Relaxed surfaces of GaLiS2 (Pca21)

Miller indices refer to the conventional cell with roughly a = 6.5 Å, b = 7.9 Å, c = 12.5 Å. A slab's termination, or an adsorbate's site, needn't be the most stable one. Unless it was free, the lattice is the bulk crystal's, which may come from another functional.

A (010) slab (16 Ga, 16 Li and 32 S atoms), relaxed in r2SCAN:
64
Lattice="6.4981 0 0 0 12.4981 0 0 0 28.0253" pbc="T T F"
S 4.777 0.644 6.84
S 4.97 6.893 6.84
Li 5.044 2.967 7.223
S 0.811 3.987 7.186
Li 4.703 9.216 7.223
S 2.438 10.236 7.186
Ga 0.287 6.111 7.624
Ga 2.962 12.36 7.624
Li 5.821 0.043 8.935
Li 3.926 6.292 8.935
S 1.564 0.869 9.053
Ga 1.734 3.163 9.089
S 1.685 7.118 9.053
Ga 1.515 9.412 9.089
S 3.897 3.86 9.168
S 5.851 10.109 9.168
Ga 4.968 3.135 11.043
S 0.632 3.865 10.969
Ga 4.779 9.384 11.043
S 2.618 10.114 10.969
Li 2.556 0.043 11.129
S 4.84 0.853 11.088
Li 0.693 6.292 11.129
S 4.907 7.103 11.088
S 4.025 3.978 12.936
S 5.722 10.227 12.936
Ga 5.758 0.014 12.999
Li 1.735 3.16 13.019
Ga 3.989 6.263 12.999
Li 1.515 9.409 13.019
S 1.428 0.742 13.147
S 1.821 6.991 13.147
S 4.677 0.742 14.878
S 5.07 6.991 14.878
Ga 2.509 0.014 15.027
Li 4.984 3.16 15.006
Ga 0.74 6.263 15.027
Li 4.764 9.409 15.006
S 0.776 3.978 15.089
S 2.473 10.227 15.089
Li 5.805 0.043 16.896
S 1.591 0.853 16.937
Li 3.942 6.292 16.896
S 1.658 7.103 16.937
Ga 1.719 3.135 16.982
Ga 1.53 9.384 16.982
S 3.881 3.865 17.056
S 5.867 10.114 17.056
Ga 4.983 3.163 18.936
S 0.648 3.86 18.857
Ga 4.764 9.412 18.936
S 2.602 10.109 18.857
S 4.813 0.869 18.972
S 4.934 7.118 18.972
Li 2.572 0.043 19.09
Li 0.677 6.292 19.09
Ga 3.536 6.111 20.401
Ga 6.212 12.36 20.401
Li 1.795 2.967 20.802
S 4.06 3.987 20.84
Li 1.454 9.216 20.802
S 5.688 10.236 20.84
S 1.528 0.644 21.185
S 1.721 6.893 21.185

A (010) slab (16 Ga, 16 Li and 32 S atoms), relaxed in r2SCAN:
64
Lattice="6.4981 0 0 0 12.4981 0 0 0 28.0278" pbc="T T F"
S 0.691 3.866 6.846
S 2.558 10.115 6.846
S 4.907 0.856 7.164
S 4.841 7.105 7.164
Li 0.582 6.176 7.296
Li 2.667 12.425 7.296
Ga 5.385 3.006 7.555
Ga 4.362 9.255 7.555
Li 1.693 3.177 8.933
Li 1.556 9.426 8.933
S 3.969 3.95 9.01
S 5.779 10.199 9.01
Ga 4.01 6.24 9.089
Ga 5.738 12.489 9.089
S 1.411 0.735 9.2
S 1.838 6.984 9.2
S 4.677 0.722 10.979
S 5.07 6.971 10.979
Ga 2.504 0.005 11.069
Li 4.951 3.153 11.109
S 0.765 3.964 11.105
Ga 0.745 6.254 11.069
Li 4.796 9.402 11.109
S 2.484 10.213 11.105
Li 5.796 0.007 13.022
S 1.553 0.845 12.96
Ga 1.675 3.123 13.016
Li 3.951 6.256 13.022
S 1.696 7.094 12.96
Ga 1.574 9.372 13.016
S 3.835 3.844 13.14
S 5.912 10.093 13.14
S 0.586 3.844 14.888
S 2.663 10.093 14.888
Li 2.547 0.007 15.006
Ga 4.924 3.123 15.012
Li 0.702 6.256 15.006
Ga 4.823 9.372 15.012
S 4.802 0.845 15.068
S 4.945 7.094 15.068
Li 1.702 3.153 16.919
S 4.014 3.964 16.923
Li 1.547 9.402 16.919
S 5.733 10.213 16.923
Ga 5.753 0.005 16.959
S 1.428 0.722 17.049
Ga 3.994 6.254 16.959
S 1.821 6.971 17.049
S 4.66 0.735 18.827
S 5.087 6.984 18.827
Ga 0.76 6.24 18.939
Ga 2.489 12.489 18.939
S 0.72 3.95 19.018
S 2.53 10.199 19.018
Li 4.942 3.177 19.094
Li 4.805 9.426 19.094
Ga 2.136 3.006 20.473
Ga 1.113 9.255 20.473
Li 3.831 6.176 20.732
Li 5.916 12.425 20.732
S 1.658 0.856 20.863
S 1.591 7.105 20.863
S 3.94 3.866 21.181
S 5.807 10.115 21.181

A (110) slab (24 Ga, 24 Li and 48 S atoms), relaxed in r2SCAN:
96
Lattice="10.2139 0 0 0 12.4981 0 0 0 28.9053" pbc="T T F"
S 1.987 2.395 6.893
Li 2.525 0.187 7.252
S 4.674 11.807 7.333
Li 4.087 3.104 7.605
S 4.266 5.587 7.719
Li 4.454 9.554 7.744
S 6.577 8.467 8.19
S 8.778 2.476 8.301
Li 8.813 0.133 8.443
Ga 0.778 3.095 8.564
Ga 6.061 6.383 8.694
S 0.691 5.405 8.764
S 0.812 11.675 8.807
S 2.765 8.498 9.215
Ga 2.698 6.137 9.319
Ga 0.861 9.564 9.436
Ga 5.182 12.452 9.352
S 5.302 2.264 9.541
Ga 7.391 3.019 9.967
S 7.299 11.668 10.001
Ga 7.31 9.425 10.125
S 7.28 5.348 10.196
Li 9.547 6.151 10.538
S 9.446 8.604 10.545
S 1.561 2.343 10.665
Ga 1.686 0.109 10.792
S 3.777 11.769 11.093
Li 3.788 3.088 11.238
S 3.561 5.542 11.367
Li 3.737 9.348 11.379
S 6.018 8.641 11.836
Li 5.847 6.211 11.961
S 8.131 2.39 12.057
Li 8.248 12.487 12.069
Li 0.191 3.098 12.465
S 0.334 11.771 12.463
Li 0.087 9.355 12.744
S 0.106 5.515 12.77
Ga 2.247 6.226 13.114
S 2.306 8.515 13.179
Li 4.665 12.479 13.23
S 4.684 2.398 13.413
Ga 6.822 3.102 13.769
S 6.867 11.64 13.849
Ga 6.729 9.363 13.891
S 6.806 5.378 13.982
Ga 8.878 6.226 14.401
S 8.781 8.512 14.39
S 1.19 2.263 14.515
Ga 1.093 12.475 14.504
S 3.165 11.627 14.923
Ga 3.242 3.114 15.015
S 3.104 5.391 15.056
Ga 3.149 9.351 15.136
S 5.287 8.647 15.492
S 7.665 2.266 15.726
Li 5.307 6.23 15.675
Ga 7.724 12.475 15.791
S 9.865 11.764 16.136
Li 9.884 3.106 16.161
S 9.637 5.521 16.443
Li 9.78 9.347 16.441
Li 1.723 6.238 16.836
S 1.841 8.639 16.848
Li 4.124 12.46 16.944
S 3.953 2.392 17.069
Li 6.234 3.099 17.526
S 6.41 11.791 17.538
Li 6.184 9.337 17.667
S 6.194 5.519 17.812
Ga 8.285 6.358 18.114
S 8.41 8.592 18.24
S 0.525 2.355 18.361
Li 0.424 12.4 18.367
S 2.691 11.597 18.709
Ga 2.661 3.176 18.78
S 2.672 5.419 18.905
Ga 2.58 9.269 18.938
S 4.67 8.513 19.365
Ga 9.11 3.315 19.469
Ga 4.789 6.203 19.553
Ga 7.273 12.386 19.586
S 7.206 2.249 19.69
S 9.159 5.426 20.098
S 9.281 11.654 20.141
Ga 3.91 0.134 20.212
Ga 9.193 9.344 20.342
Li 1.158 6.382 20.462
S 1.193 8.725 20.604
S 3.394 2.218 20.716
Li 5.517 3.305 21.161
S 5.705 11.836 21.186
Li 5.884 9.353 21.3
S 5.297 5.558 21.572
Li 7.446 6.436 21.654
S 7.984 8.644 22.012

A (320) slab (48 Ga, 48 Li and 96 S atoms), relaxed in r2SCAN:
192
Lattice="12.4981 0 0 0 26.9776 0 0 0 25.713" pbc="T T F"
S 11.817 4.457 6.817
S 2.384 7.199 6.886
S 2.52 0.102 7.11
S 11.769 24.664 7.139
S 5.493 24.948 7.137
S 5.622 4.807 7.238
Li 3.152 5.036 7.192
Li 0.182 6.595 7.167
S 8.494 2.412 7.296
Li 9.568 4.611 7.288
S 8.543 22.812 7.257
Li 0.124 26.893 7.307
Ga 3.332 25.128 7.733
Ga 9.677 24.642 7.752
Ga 6.42 2.881 7.881
Ga 6.453 23.123 7.96
Ga 12.446 3.583 8.709
Li 1.597 19.899 8.717
S 2.278 3.427 8.824
Ga 3.083 8.076 8.759
S 12.044 21.302 8.803
S 2.432 23.487 8.817
S 11.703 1.357 8.928
S 5.398 8.127 8.942
S 2.446 10.294 8.925
S 11.769 14.648 8.856
S 2.311 17.496 8.894
Ga 3.053 1.345 8.991
S 8.505 6.012 9.018
S 11.67 7.988 9.006
S 8.764 19.026 9.032
Ga 0.11 23.417 8.957
Ga 9.459 1.328 9.062
S 5.375 1.367 9.102
Ga 6.148 6.06 9.13
Li 0.103 10.243 9.052
Li 2.979 15.166 9.139
Li 9.628 21.192 9.088
S 8.695 26.098 9.081
Li 0.042 16.802 9.236
Li 6.289 26.125 9.189
S 8.428 12.584 9.284
Li 9.488 14.828 9.347
S 5.484 14.896 9.294
S 5.476 21.664 9.251
Li 6.531 19.392 9.421
Ga 9.556 7.848 9.616
Ga 6.332 12.946 9.844
S 11.781 4.622 10.677
S 2.339 6.895 10.663
Ga 12.392 13.674 10.703
Li 0.013 0.006 10.781
S 2.432 0.107 10.803
Li 3.101 4.607 10.836
Ga 0.105 6.754 10.789
Ga 2.993 11.359 10.817
S 11.608 11.467 10.825
S 2.218 13.492 10.759
S 11.86 24.625 10.805
S 5.551 4.799 10.94
Ga 3.021 18.056 10.923
Li 3.102 24.689 10.902
S 8.666 2.273 10.965
Li 9.348 4.631 10.976
Li 6.128 9.123 10.966
S 8.58 9.243 10.988
Ga 9.365 11.44 11.027
Ga 9.319 18.187 10.966
Li 12.423 20.317 10.964
Li 6.243 2.476 11.129
S 5.312 11.426 11.06
S 11.628 18.042 11.088
S 5.337 18.102 11.097
S 2.382 20.254 11.06
S 5.549 24.785 11.127
Li 9.431 24.808 11.099
Ga 6.227 16.025 11.173
S 8.494 16.036 11.221
Ga 6.279 22.603 11.209
S 8.559 22.556 11.164
Li 12.493 3.382 12.645
Li 12.425 10.108 12.617
S 11.658 1.076 12.746
Ga 3.096 1.16 12.746
S 11.752 7.727 12.689
Li 3.098 7.902 12.703
S 2.344 10.243 12.732
Li 3.059 14.584 12.707
S 11.761 14.623 12.733
S 2.26 16.858 12.733
Ga 12.494 23.57 12.731
S 5.381 1.077 12.848
S 2.41 3.305 12.768
Ga 12.456 16.786 12.78
Ga 3.124 21.37 12.848
S 2.284 23.488 12.786
Ga 9.373 1.188 12.865
Ga 6.207 5.772 12.934
S 8.659 19.253 12.945
S 11.63 21.481 12.865
S 8.533 26.047 12.927
S 8.509 5.7 12.98
S 5.512 7.935 12.98
Li 9.308 7.973 13.006
S 8.593 12.315 12.981
Li 9.347 14.656 13.01
S 5.503 14.831 13.024
Ga 9.345 21.398 12.967
S 5.409 21.482 12.967
Ga 6.245 25.965 12.982
Li 6.176 12.45 13.096
Li 6.244 19.176 13.068
S 2.31 0.001 14.549
S 2.245 6.522 14.492
Ga 12.476 6.532 14.54
Ga 0.03 26.932 14.504
S 5.379 4.515 14.625
S 11.586 4.456 14.616
Li 12.493 20.082 14.584
Li 3.182 24.727 14.614
S 11.798 24.75 14.586
Li 6.174 2.24 14.749
S 8.631 2.304 14.653
Ga 3.07 4.371 14.747
Ga 3.115 11.118 14.686
S 11.561 11.132 14.653
S 2.331 13.315 14.725
Li 12.377 13.435 14.747
Li 3.099 17.927 14.737
S 2.417 20.285 14.748
Ga 9.27 4.502 14.79
S 11.8 17.759 14.773
Li 9.351 24.847 14.811
S 5.359 11.091 14.888
Ga 9.243 11.198 14.897
Ga 6.354 15.804 14.924
Li 9.35 17.95 14.877
S 8.681 22.45 14.91
Li 6.262 22.552 14.932
S 5.611 24.911 14.908
Ga 6.143 8.884 15.01
S 8.467 9.066 14.954
S 8.588 15.662 15.05
S 5.532 17.935 15.036
Ga 0.083 9.611 15.869
Ga 3.307 14.709 16.097
Li 0.282 3.166 16.292
Li 3.239 7.73 16.366
S 11.734 7.662 16.419
S 2.179 9.974 16.429
S 11.725 0.894 16.462
Li 6.291 5.756 16.477
Li 0.04 23.411 16.524
Li 3.379 1.365 16.625
Li 9.228 7.392 16.574
Ga 12.397 16.497 16.583
S 11.624 21.191 16.611
S 2.446 23.438 16.632
S 2.515 3.532 16.681
Li 6.352 12.315 16.661
S 5.421 14.569 16.707
S 2.256 16.546 16.695
Ga 3.21 21.229 16.651
Ga 9.302 21.213 16.722
S 8.56 5.061 16.819
S 8.695 12.264 16.788
S 11.647 14.43 16.771
S 5.454 21.201 16.785
Ga 6.359 26.118 16.756
S 5.795 1.256 16.91
S 5.52 7.91 16.857
S 8.527 19.131 16.889
S 8.681 26.048 16.896
Li 7.846 2.659 16.996
Ga 9.332 14.482 16.954
Ga 6.197 18.975 17.004
Ga 0.171 19.677 17.832
Ga 0.204 26.412 17.753
Ga 9.581 24.407 17.98
Ga 3.428 24.893 17.961
Li 3.319 17.947 18.425
S 2.245 20.146 18.417
Li 6.373 22.642 18.406
Li 6.431 15.963 18.546
Li 9.401 17.522 18.521
S 11.871 17.751 18.475
S 2.294 26.723 18.456
S 8.769 22.455 18.603
S 11.742 24.588 18.576
S 5.52 24.871 18.574
S 8.633 15.359 18.827
S 5.568 18.1 18.896

A (012) slab (24 Ga, 24 Li and 48 S atoms), relaxed in r2SCAN with the first 32 atoms held:
96
Lattice="6.4981 0 0 0 20.1146 0 0 0 28.0588" pbc="T T F"
Li 3.937 4.601 11.936
Li 1.524 9.633 11.926
Li 5.81 14.658 11.936
Li 1.725 19.69 11.926
S 0.762 1.705 12.561
S 4.927 6.731 12.554
S 2.487 11.762 12.561
S 4.82 16.788 12.554
Li 4.974 1.136 13.164
Li 0.688 6.156 13.169
Li 4.774 11.193 13.164
Li 2.561 16.213 13.169
S 3.862 3.174 13.89
S 1.801 8.206 13.884
S 5.885 13.231 13.89
S 1.448 18.263 13.884
Ga 1.7 2.667 14.399
Ga 3.975 7.691 14.39
Ga 1.549 12.724 14.399
Ga 5.772 17.748 14.39
S 0.613 4.578 15.004
S 5.05 9.612 14.999
S 2.636 14.636 15.004
S 4.697 19.67 14.999
Ga 4.949 4.198 15.613
Ga 0.726 9.237 15.616
Ga 4.798 14.256 15.613
Ga 2.523 19.294 15.616
S 1.571 1.186 16.132
S 4.011 6.207 16.131
S 1.678 11.243 16.132
S 5.736 16.264 16.131
Li 1.892 3.669 7.402
Li 5.442 8.637 7.402
Li 1.357 13.726 7.402
Li 4.305 18.694 7.402
S 4.869 0.775 7.476
S 2.546 5.831 7.483
S 4.878 10.832 7.476
S 0.703 15.888 7.483
Li 0.397 0.194 8.502
Li 2.852 10.251 8.502
Li 4.546 5.194 8.559
Li 5.202 15.252 8.559
S 1.818 2.028 9.022
S 5.933 7.065 9.02
S 1.431 12.085 9.022
S 3.814 17.123 9.02
Ga 4.044 1.458 9.41
Ga 1.657 6.512 9.391
Ga 5.703 11.515 9.41
Ga 1.592 16.569 9.391
S 5.064 3.429 10.088
S 2.662 8.469 10.098
S 4.683 13.487 10.088
S 0.587 18.527 10.098
Ga 0.735 3.097 10.745
Ga 4.818 8.104 10.743
Ga 2.514 13.155 10.745
Ga 4.93 18.162 10.743
S 4.003 0.054 11.232
S 1.695 5.1 11.218
S 5.744 10.112 11.232
S 1.554 15.157 11.218
Li 5.823 0.724 16.798
Li 1.705 5.767 16.778
Li 3.924 10.781 16.798
Li 1.544 15.824 16.778
S 4.819 2.866 17.475
S 0.789 7.907 17.462
S 4.928 12.924 17.475
S 2.461 17.965 17.462
Li 2.536 2.251 18.112
Li 5.047 7.288 18.095
Li 0.713 12.308 18.112
Li 4.7 17.346 18.095
S 1.438 4.311 18.741
S 3.836 9.309 18.737
S 1.811 14.368 18.741
S 5.911 19.366 18.737
Ga 5.724 3.854 19.356
Ga 1.628 8.885 19.369
Ga 4.023 13.912 19.356
Ga 1.621 18.943 19.369
Ga 4.804 0.717 19.977
S 2.6 0.753 20.042
Ga 2.554 5.752 20.007
S 4.758 5.802 20.01
S 0.649 10.81 20.042
Ga 4.943 10.774 19.977
Ga 0.695 15.809 20.007
S 4.99 15.859 20.01
S 5.759 2.361 21.034
S 1.544 7.385 21.038
S 3.988 12.419 21.034
S 1.706 17.442 21.038
